Relaxed point defects in MgSiAl6As8 (Pmn21)

Each is one defect in a periodic cell, named by the atoms that it adds and removes. Nearby atoms may have rearranged, and its site needn't be the most stable one. Unless it was free, the lattice is the bulk crystal's, which may come from another functional.

Al in place of one Si atom (Al49As64Mg8Si7, charge -1), relaxed in r2SCAN:
128
Lattice="8.0692 0 13.2013 -8.0692 0 13.2013 8.0692 -13.8371 0" pbc="T T T"
As 6.111 -11.494 2.434
As 4.033 -8.103 2.482
As 2.014 -4.646 2.473
As 0.001 -1.15 2.591
Al 8.069 -12.637 3.295
Al 6.079 -9.24 3.287
Al 4.035 -5.78 3.301
Al 2.013 -2.333 3.282
As 8.07 -12.585 5.721
As 2.036 -9.233 5.776
As 6.04 -9.239 5.77
As 4.035 -5.811 5.773
As 0 -5.726 5.778
As -2.119 -2.32 5.759
As 2.117 -2.321 5.759
As 4.049 -12.781 5.901
Al 6.106 -11.554 6.629
Al 10.034 -11.553 6.629
Al 4.048 -8.099 6.605
Al 8.069 -8.08 6.594
Al 2.062 -4.618 6.606
Al 6.01 -4.623 6.602
Si 4.025 -1.226 6.594
Mg -0.001 -1.104 6.615
As -4.035 -1.271 8.956
As 4.033 -1.271 8.956
As 1.908 -11.531 9.065
As 6.149 -11.523 9.094
As 9.988 -11.523 9.094
As 4.035 -8.118 9.076
As 0 -8.037 9.058
As 8.069 -8.039 9.073
As -2.002 -4.618 9.078
As 2.002 -4.618 9.079
As 6.066 -4.618 9.073
As -0.001 -1.071 9.213
Mg 4.03 -12.734 9.901
Mg 12.108 -12.734 9.9
Si 8.069 -12.621 9.911
Al 1.973 -9.221 9.902
Al 6.092 -9.221 9.92
Al 10.046 -9.221 9.919
Al 0 -5.758 9.911
Al 4.034 -5.777 9.899
Al 8.069 -5.756 9.911
Al -2.043 -2.302 9.908
Al 2.042 -2.302 9.908
Al 6.027 -2.301 9.899
As -0.001 -12.57 12.278
As 8.069 -12.581 12.272
As -2.032 -9.219 12.363
As 2.031 -9.22 12.363
As 6.037 -9.227 12.388
As 10.101 -9.228 12.387
As -4.036 -5.806 12.369
As 4.035 -5.807 12.369
As -0.001 -5.726 12.381
As 8.069 -5.729 12.382
As -5.948 -2.314 12.361
As -2.127 -2.317 12.373
As 2.126 -2.317 12.373
As 5.947 -2.314 12.361
As 4.036 -12.791 12.483
As 12.101 -12.791 12.482
Al 6.069 -11.551 13.205
Al 10.069 -11.551 13.205
Al 2.012 -11.529 13.215
Al 14.125 -11.529 13.214
Al 0 -8.073 13.206
Al 4.03 -8.089 13.216
Al 8.069 -8.072 13.211
Al 12.107 -8.089 13.215
Al -2.061 -4.622 13.211
Al 2.06 -4.622 13.211
Al 6.008 -4.619 13.207
Al 10.13 -4.619 13.208
Si -4.04 -1.223 13.207
Si 4.039 -1.223 13.208
Mg 0 -1.121 13.207
Mg 8.069 -1.12 13.231
As 1.958 -11.494 15.636
As -4.052 -1.27 15.568
As 4.052 -1.27 15.568
As 6.153 -11.543 15.672
As 9.985 -11.543 15.671
As 4.037 -8.104 15.683
As 8.07 -8.051 15.68
As 0 -8.042 15.675
As -2.003 -4.616 15.681
As 2.004 -4.617 15.681
As 6.056 -4.646 15.674
As 0 -1.065 15.8
Mg 4.013 -12.716 16.499
Mg 12.126 -12.716 16.499
Si 8.069 -12.62 16.499
Al 1.99 -9.24 16.488
Al 6.086 -9.232 16.504
Al 10.053 -9.232 16.504
Al 0.001 -5.762 16.505
Al 4.035 -5.781 16.502
Al 8.07 -5.764 16.507
Al -2.05 -2.297 16.497
Al 2.05 -2.298 16.496
Al 6.057 -2.332 16.483
As 8.07 -12.581 18.86
As 2.029 -9.239 18.971
As 6.032 -9.233 18.977
As 4.036 -5.811 18.974
As 0.001 -5.73 18.977
As -2.126 -2.316 18.965
As 2.125 -2.317 18.964
As 4.02 -12.782 19.103
Al 6.068 -11.554 19.797
Al 10.071 -11.553 19.799
Al 4.021 -8.099 19.806
Al 8.069 -8.073 19.79
Al 2.06 -4.624 19.804
Al 6.008 -4.617 19.806
Si 4.042 -1.225 19.795
Mg -0.001 -1.119 19.803
As 6.161 -11.531 22.264
As 4.035 -8.118 22.277
As 2.003 -4.618 22.275
As -0.001 -1.059 22.397
Si 8.069 -12.618 23.123
Al 6.096 -9.222 23.104
Al 4.036 -5.777 23.101
Al 2.041 -2.301 23.101
